Relaxed structures: β-Al0.25Ga1.75O3/β-Al1.5Ga0.5O3 on β-Al0.75Ga1.25O3(010)

Each layer is strained to the substrate's lattice, and an alloy is one ordered cell. In a superlattice, the layers' middles were held while the interfaces relaxed.

A superlattice of the two layers (Al25Ga31O84), relaxed in r2SCAN:
140
Lattice="5.738 0 0 -2.9034 11.7321 0 0 0 20.8105" pbc="T T T"
Ga 4.307 1.074 0.006
Al 2.924 3.985 0.039
O 2.799 5.839 0.035
O 0.03 5.884 0.046
Al -0.091 7.755 0.019
Al -1.463 10.67 0.004
O 4.254 0.06 1.53
Ga 1.352 1.862 1.505
O 1.589 3.853 1.524
O 4.091 3.936 1.532
Ga -0.027 4.795 1.524
Ga 2.848 6.901 1.525
O -1.293 7.799 1.471
O 1.268 7.896 1.462
Ga 1.507 9.873 1.497
O -1.422 11.659 1.468
Ga 4.299 1.089 3.04
O 0.159 1.967 3.027
O 2.74 2.087 3.03
Al 2.935 3.997 3.033
O 0.023 5.816 3.044
O 2.813 5.85 3.029
Ga -0.128 7.728 3.024
O 0.114 9.699 3.035
O 2.696 9.786 3.026
Ga -1.456 10.687 3.025
O 4.266 0.056 4.55
Ga 1.355 1.897 4.55
O 1.598 3.863 4.55
O 4.08 3.942 4.55
Ga -0.03 4.769 4.55
Ga 2.838 6.871 4.55
O -1.322 7.79 4.55
O 1.275 7.874 4.55
Ga 1.501 9.858 4.55
O -1.416 11.715 4.55
Ga 4.302 1.085 6.067
O 0.151 1.986 6.067
O 2.745 2.092 6.067
Al 2.94 3.997 6.067
O 0.018 5.799 6.067
O 2.81 5.84 6.067
Ga -0.121 7.712 6.067
O 0.113 9.698 6.067
O 2.696 9.794 6.067
Ga -1.454 10.683 6.067
O 4.274 0.068 7.59
Ga 1.349 1.89 7.597
O 1.593 3.855 7.588
O 4.081 3.926 7.583
Ga -0.035 4.768 7.578
Ga 2.834 6.877 7.578
O -1.325 7.794 7.583
O 1.275 7.881 7.586
Ga 1.503 9.868 7.586
O -1.41 11.716 7.579
Ga 4.312 1.099 9.109
O 2.726 2.07 9.135
Al 2.927 3.982 9.089
O 0.024 5.812 9.08
O 2.804 5.838 9.089
Ga -0.122 7.729 9.101
O 0.116 9.713 9.093
O 2.701 9.806 9.102
Ga -1.451 10.706 9.11
O 0.194 1.939 9.154
O 4.258 0.09 10.635
Al 1.377 1.86 10.618
O 1.572 3.79 10.6
O 4.087 3.932 10.574
Ga -0.022 4.772 10.586
Ga 2.847 6.9 10.584
O -1.297 7.801 10.638
O 1.269 7.9 10.644
Ga 1.503 9.896 10.616
O -1.41 11.715 10.641
O 0.03 5.879 12.05
Al 4.319 1.09 12.08
O 0.175 1.87 12.072
O 2.758 2.023 12.062
Al 2.92 3.964 12.057
O 2.793 5.823 12.063
Al -0.088 7.756 12.078
O 0.065 9.715 12.108
O 2.706 9.884 12.129
Al -1.458 10.691 12.082
O 4.25 0.081 13.523
Al 1.365 1.823 13.534
O 1.564 3.77 13.531
O 4.1 3.919 13.522
Ga -0.019 4.792 13.524
Ga 2.851 6.934 13.522
O -1.264 7.791 13.534
O 1.271 7.957 13.533
Al 1.469 9.92 13.541
O -1.403 11.678 13.537
Al 4.31 1.062 14.986
O 0.17 1.836 14.986
O 2.751 2.001 14.986
Al 2.914 3.954 14.986
O 2.794 5.832 14.986
O 0.041 5.9 14.986
Al -0.079 7.778 14.986
O 0.084 9.731 14.986
O 2.665 9.896 14.986
Al -1.475 10.671 14.986
O 4.246 0.073 16.442
Al 1.364 1.808 16.442
O 1.562 3.766 16.442
O 4.1 3.919 16.442
Ga -0.019 4.791 16.442
Ga 2.854 6.941 16.442
O -1.265 7.813 16.442
O 1.273 7.966 16.442
Al 1.471 9.924 16.442
O -1.411 11.659 16.442
Al 4.312 1.066 17.892
O 0.171 1.841 17.897
O 2.755 2.009 17.906
Al 2.917 3.971 17.909
O 2.797 5.841 17.906
O 0.04 5.894 17.906
Al -0.084 7.768 17.901
O 0.079 9.723 17.901
O 2.67 9.886 17.893
Al -1.475 10.677 17.907
O 4.24 0.031 19.312
Al 1.376 1.838 19.339
Al 1.468 9.894 19.344
O 1.568 3.793 19.352
O 4.097 3.94 19.376
Ga -0.018 4.799 19.377
Ga 2.854 6.934 19.376
O -1.26 7.788 19.365
O 1.271 7.951 19.362
O -1.411 11.678 19.367
O 0.18 1.931 20.78
O 2.728 2.064 20.801
O 0.064 9.706 20.796
O 2.693 9.879 20.774
